Relaxed point defects in LiMgBN2 (I-4m2)

Each is one defect in a periodic cell, named by the atoms that it adds and removes. Nearby atoms may have rearranged, and its site needn't be the most stable one. Unless it was free, the lattice is the bulk crystal's, which may come from another functional.

One N vacancy (B16Li16Mg16N31, charge -1, atomic moments summing to 0.7 μB), loosely relaxed in r2SCAN+rVV10:
79
Lattice="7.5166 7.5166 0 -7.5166 7.5166 0 0 7.5166 8.8596" pbc="T T T"
B -3.714 7.517 0.002
B 3.717 7.515 0.013
B 0.065 14.974 0.237
N 0.004 3.837 1.322
N -3.686 7.505 1.339
N 0.005 7.495 1.337
N 0.003 11.155 1.324
N -3.757 11.266 1.333
N 3.758 11.264 1.335
N 3.711 7.503 1.35
Mg 0.012 13.139 1.941
Mg 0.014 1.872 1.978
Li -5.591 7.503 2.067
Li 5.594 7.501 2.117
Li -1.859 3.751 2.217
Li 1.869 3.756 2.222
Li -1.876 7.502 2.245
Li 1.882 7.5 2.249
Mg -3.751 9.382 2.209
Mg 3.759 9.387 2.213
Li -1.852 11.253 2.217
Li 1.86 11.253 2.217
Mg -3.753 13.139 2.221
Mg 3.755 13.146 2.214
Mg 0.004 5.648 2.272
Mg 0.003 9.348 2.263
N -5.674 9.344 3.023
N 5.689 9.343 3.017
N -1.819 13.184 3.012
N 1.828 13.189 3.02
N -1.889 5.623 3.144
N -1.885 9.378 3.14
N 1.894 9.373 3.147
N 1.895 5.628 3.159
B -5.668 9.376 4.363
B 5.672 9.376 4.359
B -1.84 13.176 4.354
B 1.84 13.181 4.36
B -1.875 9.382 4.479
B 1.868 9.367 4.487
B -5.654 13.186 4.499
B 5.646 13.172 4.484
N -1.886 13.171 5.694
N 1.881 13.166 5.701
N -1.883 16.919 5.698
N 1.877 16.925 5.702
N -1.866 9.394 5.817
N 1.845 9.38 5.825
N -5.683 13.205 5.837
N 5.662 13.192 5.822
Li -3.762 9.403 6.635
Li 3.751 9.394 6.629
Mg -5.65 11.283 6.631
Mg -1.879 11.306 6.622
Mg 1.872 11.294 6.626
Mg 5.644 11.275 6.623
Li -3.773 13.188 6.633
Li -0.002 13.176 6.591
Li 3.766 13.178 6.635
Mg -1.873 15.042 6.607
Mg 1.878 15.044 6.606
Li 0.001 16.912 6.597
Li -0.01 9.418 6.774
Mg -5.683 15.055 6.82
Mg 5.662 15.053 6.772
Li -0.011 20.691 6.841
N -3.762 11.295 7.515
N 3.759 11.286 7.513
N -0.002 11.35 7.509
N 0.004 15.041 7.515
N 3.725 15.048 7.536
N -3.721 15.051 7.524
N -0.004 18.734 7.511
N -0.025 7.571 7.72
B 0.003 11.361 8.846
B 0.001 18.698 8.848
B -3.762 11.282 8.854
B 3.759 11.274 8.853
B 0.005 15.025 8.857

One B vacancy (B15Li16Mg16N32, charge -3), loosely relaxed in r2SCAN+rVV10:
79
Lattice="7.5166 7.5166 0 -7.5166 7.5166 0 0 7.5166 8.8596" pbc="T T T"
B -3.757 3.758 0.003
B -3.76 7.517 -0.001
B 0 7.516 0.002
B 3.764 7.515 0.008
B -3.757 11.276 0.002
N -0.003 3.794 1.331
N -3.75 7.516 1.337
N -0.002 7.515 1.335
N 3.746 7.514 1.346
N -0.004 11.241 1.327
N -3.76 11.274 1.332
N 3.756 11.276 1.334
N -0.007 15.019 1.714
Li -1.878 3.772 2.203
Li 1.874 3.775 2.203
Mg -0.002 5.647 2.234
Li -1.892 7.516 2.212
Li 1.885 7.515 2.213
Mg -3.774 9.395 2.211
Mg -0.002 9.387 2.233
Mg 3.771 9.397 2.209
Li -1.877 11.256 2.205
Li 1.872 11.256 2.204
Mg -3.746 13.15 2.213
Mg 0 13.185 2.217
Mg 3.739 13.154 2.21
Li -1.802 15.034 2.225
Li 1.793 15.032 2.227
Mg -0.004 16.877 2.215
N -1.885 5.654 3.051
N 1.88 5.655 3.055
N -1.883 9.375 3.056
N 1.881 9.375 3.054
N -5.564 9.542 3.143
N 5.562 9.541 3.149
N -1.952 13.009 3.142
N 1.952 13.006 3.146
B -1.949 9.427 4.395
B 1.951 9.426 4.393
B -5.567 13.122 4.393
B 5.567 13.121 4.39
B -5.603 9.466 4.466
B 5.603 9.465 4.472
B -1.912 13.086 4.465
B 1.912 13.084 4.469
N -2.023 9.467 5.718
N 2.027 9.466 5.716
N -5.49 13.083 5.716
N 5.493 13.082 5.713
N -1.86 13.155 5.804
N 1.864 13.153 5.808
N -1.859 16.914 5.81
N 1.864 16.914 5.804
Li 0.005 5.721 6.637
Mg -1.831 7.515 6.648
Mg 1.841 7.516 6.65
Li 0.007 9.316 6.638
Mg -5.63 11.289 6.65
Mg -1.877 11.261 6.648
Mg 1.884 11.26 6.647
Mg 5.638 11.293 6.65
Li 0.002 13.147 6.645
Mg -1.865 15.032 6.631
Mg 1.875 15.035 6.631
Li 0.004 16.919 6.646
Li -3.737 13.155 6.656
Li 3.746 13.158 6.658
Li -3.738 16.913 6.657
Li 3.744 16.91 6.659
N 0.009 7.518 7.153
N -3.754 11.275 7.532
N 0.005 11.29 7.517
N 3.761 11.277 7.531
N -3.723 15.034 7.523
N 0.003 15.033 7.528
N 3.733 15.033 7.532
N 0.004 18.778 7.513
B 0.002 11.276 8.855
B 0.001 18.792 8.851

One B vacancy (B15Li16Mg16N32, charge -2, atomic moments summing to 0.7 μB), loosely relaxed in r2SCAN+rVV10:
79
Lattice="7.5166 7.5166 0 -7.5166 7.5166 0 0 7.5166 8.8596" pbc="T T T"
B -3.757 3.759 0
B -3.724 7.517 0.012
B 3.726 7.516 0.019
N 0 3.808 1.327
N -3.722 7.517 1.348
N 0 7.515 1.333
N -0.001 11.224 1.324
N -3.759 11.272 1.334
N 3.758 11.276 1.335
N 3.724 7.515 1.356
N 0.002 15.035 1.47
Mg -0.003 1.842 2.092
Li -5.695 7.513 2.091
Li 5.698 7.517 2.093
Mg 0.001 13.187 2.096
Li -1.869 3.765 2.218
Li 1.87 3.768 2.218
Mg 0.002 5.65 2.241
Li -1.881 7.516 2.232
Li 1.88 7.515 2.232
Mg -3.761 9.394 2.226
Mg 0.001 9.383 2.241
Mg 3.765 9.396 2.219
Li -1.869 11.264 2.219
Li 1.868 11.264 2.218
Mg -3.751 13.151 2.222
Mg 3.751 13.155 2.225
N -1.877 5.649 3.094
N 1.881 5.649 3.098
N -1.876 9.381 3.1
N 1.882 9.381 3.098
N -5.618 9.463 3.088
N 5.617 9.463 3.095
N -1.9 13.085 3.091
N 1.9 13.083 3.094
B -5.635 9.426 4.418
B -1.91 9.398 4.441
B 1.914 9.398 4.44
B 5.635 9.426 4.424
B -1.882 13.124 4.42
B 1.883 13.122 4.424
B -5.604 13.15 4.439
B 5.607 13.151 4.436
N -1.949 9.416 5.771
N 1.951 9.416 5.769
N -5.567 13.133 5.769
N 5.569 13.133 5.765
N -1.868 13.157 5.762
N 1.866 13.156 5.765
N -1.866 16.91 5.765
N 1.865 16.911 5.759
Mg -5.637 11.279 6.638
Mg -1.876 11.27 6.635
Mg 1.877 11.269 6.635
Mg 5.64 11.283 6.637
Li -0.001 13.149 6.628
Li -3.748 13.166 6.644
Li 3.751 13.168 6.643
Mg -1.868 15.031 6.623
Mg 1.873 15.034 6.622
Li -3.748 16.902 6.644
Li 0.002 16.916 6.629
Li 3.748 16.9 6.644
Li 0.002 9.339 6.768
Mg -5.671 15.033 6.764
Mg 5.67 15.032 6.765
Li 0.001 20.73 6.769
N 0.002 7.518 7.388
N -3.756 11.275 7.525
N 0.002 11.312 7.516
N 3.758 11.276 7.523
N -3.708 15.034 7.536
N 0.001 15.033 7.521
N 3.711 15.033 7.544
N 0.002 18.756 7.512
B 0.001 18.757 8.849
B 0.002 11.309 8.852
B 3.758 11.274 8.858
B 0.001 15.032 8.857

One interstitial N atom (B16Li16Mg16N33, charge +1, atomic moments summing to 1.4 μB), loosely relaxed in r2SCAN+rVV10:
81
Lattice="7.5166 7.5166 0 -7.5166 7.5166 0 0 7.5166 8.8596" pbc="T T T"
B 0.011 3.704 0.005
B -3.829 7.519 0
B 0.013 7.514 0.005
B 3.855 7.519 0.008
N 0.072 14.585 0.833
N -0.002 3.757 1.344
N -3.855 7.536 1.34
N 0.002 7.523 1.337
N 3.863 7.537 1.348
N -3.746 11.289 1.323
N 0.002 11.26 1.329
N 3.745 11.293 1.319
N -0.012 15.132 1.965
Li -1.924 3.806 2.149
Li 1.922 3.806 2.147
Mg -3.782 5.64 2.182
Mg 3.783 5.639 2.176
Mg 0.004 5.657 2.182
Li -1.898 7.527 2.165
Li 1.903 7.522 2.163
Mg -3.76 9.425 2.188
Mg 0.002 9.385 2.193
Mg 3.768 9.43 2.184
Li -1.901 11.243 2.163
Li 1.905 11.246 2.165
Mg 0 12.953 2.44
Li 1.989 15.064 2.548
Mg -0.004 17.16 2.539
Li -1.988 15.066 2.561
N -1.891 5.654 3.012
N 1.897 5.651 3.016
N -1.883 9.396 3.035
N 1.89 9.394 3.028
N -1.903 13.109 3.149
N -5.585 9.497 3.175
N 5.581 9.501 3.185
N 1.901 13.113 3.152
B -1.915 5.603 4.345
B -5.58 13.116 4.348
B -1.903 9.42 4.368
B 1.926 9.42 4.361
B -5.584 9.442 4.514
B 5.6 9.444 4.523
B -1.892 13.12 4.49
B 1.908 13.122 4.493
N -1.911 9.421 5.705
N 1.954 9.42 5.697
N -5.554 13.095 5.684
N 5.594 13.097 5.681
N -1.854 13.145 5.82
N 1.891 13.145 5.823
N 1.897 16.899 5.842
N -1.859 16.899 5.85
Li 0.019 5.57 6.358
Mg -1.955 7.5 6.429
Mg 1.996 7.502 6.418
Li 0.022 9.413 6.433
Mg -5.604 11.277 6.665
Mg -1.862 11.253 6.658
Mg 1.902 11.251 6.655
Li -3.724 13.119 6.667
Li 0.018 13.138 6.691
Li 3.764 13.122 6.667
Mg -1.863 15.016 6.699
Mg 1.907 15.019 6.698
Li -3.736 16.923 6.686
Li 0.02 16.908 6.705
Li 3.772 16.919 6.682
Mg -1.873 18.797 6.667
N 0.024 7.482 7.091
N 0.021 11.197 7.527
N -3.735 11.266 7.515
N 3.774 11.267 7.518
N -3.777 15.015 7.522
N 0.022 15.019 7.531
N 3.818 15.016 7.529
N 0.023 18.861 7.514
B 0.039 7.316 8.369
B -3.752 11.281 8.846
B -3.743 18.796 8.849
B 0.014 18.83 8.852

One interstitial N atom (B16Li16Mg16N33, charge +3), loosely relaxed in r2SCAN+rVV10:
81
Lattice="7.5166 7.5166 0 -7.5166 7.5166 0 0 7.5166 8.8596" pbc="T T T"
B -3.826 7.49 0.002
B 0.074 7.49 0.001
N 4.434 7.433 1.122
N -0.716 14.987 1.12
N -0.005 3.719 1.294
N -3.815 7.462 1.336
N 0.06 7.462 1.336
N -3.752 11.206 1.292
N -0.004 11.204 1.291
N 3.771 11.231 1.295
N 5.619 7.448 1.703
Li 1.88 3.706 2.092
Li -1.874 3.813 2.112
Li -1.878 7.463 2.14
Li -1.879 11.105 2.1
Li 1.883 11.216 2.087
Mg 0.016 5.593 2.166
Mg -3.771 9.338 2.171
Mg 0.017 9.336 2.169
Mg 3.746 13.105 2.166
Mg 3.822 9.52 2.326
Mg 7.456 9.517 2.316
Mg -3.696 12.921 2.327
Mg -0.06 12.911 2.332
Li 1.762 7.462 2.354
Li 2.012 14.977 2.366
N -1.876 5.596 2.996
N 1.942 5.617 3.032
N -5.705 9.306 3.025
N -1.877 9.324 3
N 1.948 9.304 3.031
N 1.816 13.129 3.026
N 5.643 9.53 3.246
N -1.876 12.885 3.25
Li -1.87 14.985 3.639
B -1.878 5.572 4.327
B -1.878 9.418 4.328
B 1.916 5.63 4.377
B 1.921 9.356 4.376
B 1.843 13.142 4.372
B 1.838 16.876 4.369
B 5.641 9.538 4.589
B -1.878 12.952 4.589
N 1.888 9.397 5.707
N -1.879 9.456 5.668
N 5.638 13.107 5.667
N -5.632 13.163 5.709
N 1.874 13.159 5.703
N 1.87 16.917 5.701
N -1.879 13.184 5.891
N -1.878 16.9 5.901
Mg -1.881 7.523 6.267
Li 0.002 5.576 6.479
Li -3.763 9.469 6.473
Li 0.002 9.472 6.475
Li 3.756 13.092 6.474
Mg 1.848 15.038 6.549
Mg 1.91 7.521 6.557
Mg -5.635 11.279 6.594
Mg 1.88 11.278 6.595
Mg -1.878 11.26 6.696
Li -3.775 13.152 6.691
Li 0.017 13.152 6.69
Li -3.773 16.924 6.692
Li 0.018 16.924 6.692
Mg -1.878 18.817 6.695
Mg -1.875 15.039 6.823
N -0.048 7.525 7.378
N 3.807 15.042 7.369
N -3.776 11.241 7.484
N 0.022 11.242 7.483
N 3.739 11.324 7.483
N -3.806 15.04 7.527
N 0.055 15.039 7.526
N 0.023 18.84 7.482
B 4.175 14.99 8.596
B 7.072 15.008 8.596
B 0.017 11.234 8.815
B 3.743 11.266 8.814
B 3.748 18.747 8.815
B 0.019 18.782 8.813

One interstitial N atom (B16Li16Mg16N33, charge -1), relaxed in r2SCAN+rVV10:
81
Lattice="7.5166 7.5166 0 -7.5166 7.5166 0 0 7.5166 8.8596" pbc="T T T"
B 0.013 3.736 0.017
B -7.474 7.512 0.007
B -3.746 7.499 0.009
B -0.006 7.504 0.006
B -0.01 11.271 0.006
N 4.915 6.61 0.566
N -3.672 7.48 1.342
N 0.056 7.487 1.341
N 3.667 7.59 1.26
N -3.704 11.174 1.32
N 0.054 11.253 1.341
N 3.83 11.277 1.33
N 0.19 15.044 1.336
N 0.07 3.742 1.352
Mg -3.62 13.132 2.063
Li -1.77 14.981 2.09
Li -1.805 3.742 2.216
Mg -3.692 5.615 2.232
Mg 0.083 5.612 2.23
Li -5.555 7.491 2.226
Li -1.805 7.483 2.227
Li 1.946 7.467 2.219
Mg -7.428 9.371 2.21
Mg -3.681 9.351 2.229
Mg 0.066 9.371 2.214
Mg 3.832 9.394 2.189
Li -5.535 11.25 2.214
Li -1.827 11.253 2.232
Li 1.931 11.263 2.204
Mg 0.037 13.155 2.192
N -1.803 5.613 3.104
N 1.985 5.599 3.072
N -5.553 9.375 3.086
N -1.801 9.354 3.107
N 1.95 9.382 3.083
N 5.717 9.378 3.078
N 1.942 13.122 3.086
N -1.799 13.114 3.153
B -1.85 5.627 4.443
B -5.657 9.412 4.415
B -1.846 9.371 4.445
B 1.901 9.383 4.418
B -5.588 13.134 4.407
B 1.856 13.125 4.42
B -1.863 16.901 4.414
B -1.863 13.127 4.482
N -5.668 13.153 5.746
N 1.745 16.952 5.742
N -1.901 9.387 5.778
N 1.842 9.384 5.754
N -1.932 13.141 5.82
N 1.767 13.133 5.752
N 5.609 13.152 5.775
N -1.936 16.913 5.752
Mg 1.84 7.508 6.642
Li -0.041 9.371 6.646
Li 3.711 9.397 6.642
Mg 1.824 11.266 6.636
Li 3.682 13.195 6.627
Li 7.468 13.169 6.65
Mg -1.936 15.033 6.641
Mg 1.786 15.055 6.609
Li 3.668 16.886 6.608
Mg 1.818 18.798 6.643
Mg -1.926 11.247 6.66
Mg 5.577 11.289 6.653
Li -3.799 13.143 6.653
Li -0.063 13.137 6.679
Mg 5.562 15.022 6.732
Li -0.07 16.933 6.657
N 3.608 15.088 7.37
N -0.018 7.514 7.527
N -0.043 11.248 7.542
N -3.818 11.267 7.52
N 3.696 11.263 7.509
N -3.805 15.035 7.533
N -0.078 15.04 7.531
N -0.059 18.803 7.531
B 3.932 14.824 8.686
B -3.757 18.747 8.847
B 3.758 18.783 8.854

One interstitial N atom (B16Li16Mg16N33, charge -3), loosely relaxed in r2SCAN+rVV10:
81
Lattice="7.5166 7.5166 0 -7.5166 7.5166 0 0 7.5166 8.8596" pbc="T T T"
B 0.026 3.734 0.007
N 5.289 6.036 0.033
B 4.189 7.08 0
B -3.711 7.471 0.007
B -0.048 7.498 0.046
B 0.067 11.2 -0.001
B -3.845 11.137 0.057
N 0.003 3.72 1.341
N -3.753 7.427 1.342
N 3.633 7.535 1.289
N -0.118 11.155 1.319
N 3.709 11.296 1.297
N 0.089 15.102 1.267
N -0.07 7.448 1.382
N -3.834 11.061 1.39
Mg -0.728 13.191 1.44
Mg 3.834 5.609 1.905
Li 1.916 7.461 2.133
Li 5.475 7.572 2.116
Mg 3.658 9.362 2.057
Mg 0.002 5.577 2.243
Mg -0.052 9.321 2.248
Li 5.597 11.231 2.2
Mg -0.027 16.875 2.224
Li -1.9 7.425 2.262
Mg -3.819 9.246 2.284
Li -5.622 11.206 2.266
Li 1.716 11.362 2.277
Mg 3.753 13.097 2.275
Li 1.754 14.86 2.29
Li -1.976 11.15 2.37
N 1.897 5.557 3.028
N 5.575 9.406 2.99
N -1.87 5.558 3.13
N -5.69 9.309 3.146
N 1.817 9.403 3.064
N -1.96 13.077 3.078
N -1.926 9.268 3.176
N 1.966 13.106 3.176
B 5.617 9.34 4.335
B 1.902 9.434 4.391
B -5.55 13.138 4.354
B -1.871 13.113 4.398
B -1.866 9.309 4.517
B 5.678 13.136 4.474
B 1.889 13.169 4.496
B 1.839 16.891 4.479
N 1.978 9.455 5.724
N -1.818 13.132 5.742
N -5.504 13.197 5.695
N -1.838 16.776 5.652
N -1.799 9.372 5.844
N 1.84 13.215 5.841
N 5.717 13.238 5.794
N 1.859 16.967 5.808
Li 0.133 5.736 6.484
Li 0.08 9.387 6.596
Li 3.951 9.547 6.561
Mg -5.568 11.318 6.626
Mg -1.823 11.262 6.629
Mg 1.913 11.31 6.64
Li -3.673 13.162 6.62
Li 3.708 13.328 6.59
Mg -1.83 15.02 6.591
Mg -5.474 15.098 6.582
Li -0.112 17.076 6.573
Li 0.026 13.182 6.66
Li 3.801 16.85 6.728
Mg 1.902 15.12 6.813
Mg 5.677 14.967 6.96
N 0.221 7.593 7.46
N -3.696 11.324 7.491
N 0.039 11.272 7.533
Mg 5.601 12.071 7.483
N -3.664 15.027 7.533
N 3.746 15.106 7.549
N 0.107 18.91 7.54
N 3.702 11.228 7.584
N -0.031 15.066 7.576
B -3.75 11.308 8.827
B -7.36 15.12 8.794

One interstitial N atom (B16Li16Mg16N33, charge -2, atomic moments summing to 0.7 μB), loosely relaxed in r2SCAN+rVV10:
81
Lattice="7.5166 7.5166 0 -7.5166 7.5166 0 0 7.5166 8.8596" pbc="T T T"
B 0.023 3.737 0.006
N 5.275 6.031 0.028
B 4.22 7.053 0.001
B -3.719 7.476 0.006
B -0.039 7.496 0.036
B -3.857 11.148 0.05
B 0.067 11.202 0.001
N 0.006 3.73 1.341
N -3.76 7.437 1.342
N 3.701 7.543 1.267
N -0.117 11.157 1.321
N 3.723 11.296 1.303
N 0.044 15.112 1.276
N -0.048 7.459 1.373
N -3.836 11.072 1.382
Mg -0.656 13.179 1.493
Mg 3.796 5.58 1.955
Li 1.915 7.473 2.147
Mg 3.702 9.394 2.1
Mg 0.006 5.589 2.242
Li -1.898 7.432 2.25
Li 5.541 7.578 2.226
Li 5.61 11.248 2.208
Mg -0.025 16.896 2.237
Mg -3.818 9.252 2.288
Mg -0.045 9.324 2.254
Li -5.63 11.205 2.269
Li 1.73 11.348 2.259
Mg 3.744 13.107 2.275
Li 1.749 14.873 2.275
Li -1.977 11.145 2.37
N 1.916 5.583 3.022
N 1.845 9.381 3.048
N 5.584 9.417 3.03
N -1.869 5.568 3.137
N -1.974 13.105 3.06
N 1.925 13.104 3.139
N -5.691 9.314 3.15
N -1.92 9.276 3.178
B 1.913 9.421 4.38
B 5.625 9.369 4.378
B -5.544 13.149 4.352
B -1.879 13.122 4.386
B -1.876 9.304 4.517
B 5.669 13.146 4.478
B 1.866 13.161 4.459
B 1.849 16.88 4.485
N 1.971 9.449 5.713
N -1.825 13.132 5.726
N -5.515 13.192 5.692
N -1.834 16.815 5.696
N -1.824 9.357 5.848
N 1.84 13.203 5.808
N 5.691 13.251 5.803
N 1.881 16.942 5.816
Li 0.132 5.735 6.483
Li 3.701 13.266 6.542
Li 0.079 9.393 6.593
Li 3.934 9.542 6.576
Mg -5.572 11.311 6.616
Mg -1.833 11.264 6.626
Mg 1.895 11.302 6.624
Li -3.678 13.162 6.624
Li 0.014 13.169 6.647
Mg -1.836 15.024 6.593
Mg -5.486 15.096 6.58
Li -0.095 17.063 6.594
Li 3.789 16.861 6.715
Mg 1.877 15.081 6.761
Mg 5.696 15.002 6.904
Mg 5.612 12.002 7.431
N 0.206 7.592 7.47
N -3.706 11.309 7.496
N 0.031 11.269 7.53
N -3.676 15.028 7.531
N 0.107 18.91 7.541
N 3.69 11.254 7.577
N -0.025 15.051 7.565
N 3.734 15.06 7.583
B 0.135 7.615 8.803
B -3.749 11.305 8.832

One interstitial B atom (B17Li16Mg16N32, charge +3), loosely relaxed in r2SCAN+rVV10:
81
Lattice="7.5166 7.5166 0 -7.5166 7.5166 0 0 7.5166 8.8596" pbc="T T T"
N -0.03 7.585 1.227
N 0.023 3.838 1.316
N -3.726 7.647 1.271
N 3.714 7.623 1.304
N -3.217 11.447 1.308
N 3.689 11.37 1.308
N -0.559 11.465 1.265
N -0.014 15.161 1.295
Li 5.608 7.828 1.866
B -1.885 11.723 1.887
Mg -0.104 9.427 2.03
Li 1.796 7.612 2.145
Li -5.591 7.676 2.119
Mg 0.042 13.353 2.138
Mg 0.015 1.984 2.221
Li -1.908 3.833 2.162
Mg -3.758 5.748 2.15
Mg -0.035 5.722 2.155
Mg 3.689 5.804 2.193
Li -1.875 7.557 2.185
Mg -3.654 9.476 2.241
Mg 3.68 9.508 2.198
Li 1.946 11.399 2.211
Li 1.771 3.849 2.327
N -1.897 5.718 3.037
N 1.867 5.719 3.042
N -5.561 9.53 3.031
N 5.599 9.457 3.007
N 1.695 9.612 3.046
N -1.852 12.754 2.959
N 1.832 13.208 3.033
N -1.801 9.491 3.132
B 5.596 9.388 4.343
B -1.904 12.872 4.318
B 1.846 5.648 4.384
B -1.906 5.663 4.372
B -5.608 9.435 4.372
B 1.81 9.447 4.378
Li 0.008 10.964 4.367
B 1.86 13.135 4.375
B -1.878 9.388 4.464
N -1.881 13.02 5.62
N 1.824 9.397 5.71
N 1.85 13.043 5.707
N -5.689 13.106 5.716
N 5.599 13.124 5.712
N -1.924 16.851 5.68
N 1.842 16.866 5.702
N -1.872 9.384 5.797
Mg 5.613 11.226 6.468
Mg -1.911 14.966 6.541
Li -0.04 16.826 6.543
Li -0.037 5.625 6.562
Mg 1.854 7.478 6.593
Li -3.834 13.097 6.613
Li -0.004 13.1 6.641
Li 3.75 13.139 6.578
Mg 1.847 14.979 6.568
Mg 5.609 14.988 6.626
Li -3.762 16.836 6.586
Li 3.708 16.877 6.628
Mg 1.835 18.741 6.586
Li -0.029 9.344 6.733
Mg -1.944 11.218 6.748
Mg 1.893 11.23 6.705
N -0.046 14.955 7.415
N -0.014 7.461 7.488
N -3.829 11.25 7.498
N -0.018 11.249 7.503
N 3.784 11.213 7.548
N -3.77 14.972 7.453
N 3.713 14.979 7.488
N -0.058 18.732 7.503
B -0.043 15.027 8.748
B -0.004 7.558 8.814
B 0.001 11.305 8.843
B -3.743 15.074 8.791
B 3.701 15.063 8.818
B -3.466 18.831 8.822
B 3.685 18.83 8.832
B -0.322 18.855 8.773

One interstitial B atom (B17Li16Mg16N32, charge +2, atomic moments summing to 0.5 μB), loosely relaxed in r2SCAN+rVV10:
81
Lattice="7.5166 7.5166 0 -7.5166 7.5166 0 0 7.5166 8.8596" pbc="T T T"
N -3.721 7.632 1.221
N -0.032 7.612 1.206
N 0.041 3.837 1.327
N 3.772 7.582 1.336
N -3.218 11.447 1.286
N -0.547 11.441 1.262
N 3.713 11.355 1.331
N -0.005 15.112 1.328
B -1.879 11.793 1.834
Mg -3.74 5.748 2.133
Mg -0.016 5.74 2.133
Li -5.575 7.639 2.128
Li -1.875 7.554 2.133
Li 1.823 7.619 2.123
Li 5.641 7.714 2.096
Mg 0.023 1.962 2.194
Li -1.882 3.827 2.18
Mg -0.081 9.436 2.154
Mg -3.654 9.457 2.202
Mg 3.737 9.469 2.189
Mg 0.079 13.3 2.197
Li 1.764 3.85 2.347
Mg 3.703 5.791 2.257
Li 2.015 11.359 2.372
N -1.845 12.729 2.943
N -1.877 5.724 3.028
N 1.86 5.712 3.043
N -5.551 9.518 3.025
N 1.793 9.51 3.028
N 5.639 9.49 3.014
N 1.896 13.227 3.043
N -1.852 9.366 3.179
B -1.969 13.335 4.24
B 5.631 9.406 4.347
Li -1.518 11.249 4.261
B 1.844 5.649 4.385
B -1.883 5.685 4.364
B -5.595 9.435 4.368
B 1.829 9.43 4.372
B 1.905 13.161 4.386
B -1.896 9.207 4.506
N -1.868 12.91 5.542
N 1.881 9.368 5.706
N -5.685 13.102 5.715
N 1.908 13.095 5.717
N 5.626 13.153 5.706
N -1.892 16.877 5.684
N 1.858 16.88 5.701
N -1.884 9.38 5.826
Mg -1.893 14.911 6.409
Mg 5.627 11.246 6.468
Li -3.785 13.075 6.532
Li 0.007 13.075 6.544
Li -0.016 5.64 6.574
Mg 1.894 11.232 6.617
Li 3.759 13.158 6.583
Mg -5.632 14.992 6.591
Mg 1.861 14.992 6.588
Li -3.732 16.831 6.571
Li -0.044 16.83 6.558
Li 3.715 16.879 6.644
Mg 1.848 18.749 6.602
Li 0.022 9.361 6.654
Mg 5.628 14.994 6.686
Mg -1.902 11.23 6.821
N -3.724 14.946 7.405
N -0.053 14.945 7.391
N 0.016 7.477 7.514
N -3.817 11.249 7.52
N 0.03 11.246 7.516
N 3.786 11.233 7.522
N 3.727 14.994 7.521
N -0.043 18.746 7.499
B -0.053 15.039 8.726
B -3.712 15.051 8.74
B 0.012 7.539 8.846
B -3.474 18.848 8.799
B -0.297 18.843 8.775
B 0.048 11.303 8.853
B 3.742 15.046 8.853
B 3.692 18.822 8.856

N in place of one Li atom (B16Li15Mg16N33, charge +2), loosely relaxed in r2SCAN+rVV10:
80
Lattice="7.5166 7.5166 0 -7.5166 7.5166 0 0 7.5166 8.8596" pbc="T T T"
B 3.726 7.539 0.002
B -0.012 7.376 0.143
B -0.009 11.406 0.134
N -0.006 3.787 1.283
N -3.777 7.528 1.32
N 3.773 7.529 1.336
N -3.778 11.264 1.32
N 3.773 11.264 1.332
N -0.004 15.005 1.282
N -0.003 7.538 1.462
N -0.002 11.255 1.454
Mg -0.009 1.879 1.96
Li -1.877 3.817 2.131
Li 1.869 3.819 2.121
Li -5.646 7.453 2.124
Li 5.641 7.457 2.13
Mg -3.763 5.64 2.207
Mg 3.754 5.636 2.203
Mg -3.737 9.395 2.195
Mg 3.74 9.396 2.205
Mg -0.003 5.637 2.256
Li -1.884 7.519 2.268
Li 1.875 7.519 2.268
Mg -0.001 9.399 2.306
Li -1.884 11.274 2.263
Li 1.877 11.271 2.265
Mg -0.004 13.152 2.253
N -1.895 5.608 3.08
N 1.889 5.605 3.082
N -5.696 9.395 3.074
N -1.915 9.398 3.117
N 1.914 9.396 3.122
N 5.691 9.397 3.095
N -1.896 13.182 3.08
N 1.887 13.182 3.082
B -1.419 16.902 4.319
B 1.443 16.91 4.306
B -5.627 13.139 4.416
B 5.611 13.14 4.414
B -1.907 13.166 4.415
B 1.887 13.165 4.416
B -1.945 9.394 4.451
B 1.93 9.393 4.456
N -1.16 16.89 5.704
N 1.202 16.91 5.695
N -1.964 9.391 5.788
N 1.93 9.391 5.793
N -1.907 13.148 5.752
N 1.872 13.144 5.754
N -5.642 13.161 5.754
N 5.611 13.159 5.752
N 0.024 16.899 6.338
Li -0.018 5.756 6.559
Mg 1.882 7.515 6.632
Li -0.015 9.394 6.592
Mg -1.915 11.269 6.63
Mg 1.88 11.272 6.626
Li -0.02 13.027 6.559
Li -3.771 13.153 6.569
Li 3.744 13.154 6.565
Mg 5.6 15.033 6.635
Mg -1.801 14.882 6.817
Mg 1.778 14.872 6.83
Li -3.887 16.911 6.83
Li 3.835 16.909 6.81
Mg -1.803 18.937 6.811
Mg 1.781 18.941 6.819
N -0.014 7.552 7.468
N -3.832 11.243 7.515
N -0.014 11.232 7.469
N 3.804 11.24 7.502
N -3.71 15.066 7.502
N 3.683 15.062 7.518
N -0.017 14.654 7.691
N -0.015 19.145 7.679
B -0.01 7.499 8.799
B -0.01 11.29 8.8
B -3.74 15.054 8.847
B -3.741 18.77 8.846
B 3.726 18.768 8.859
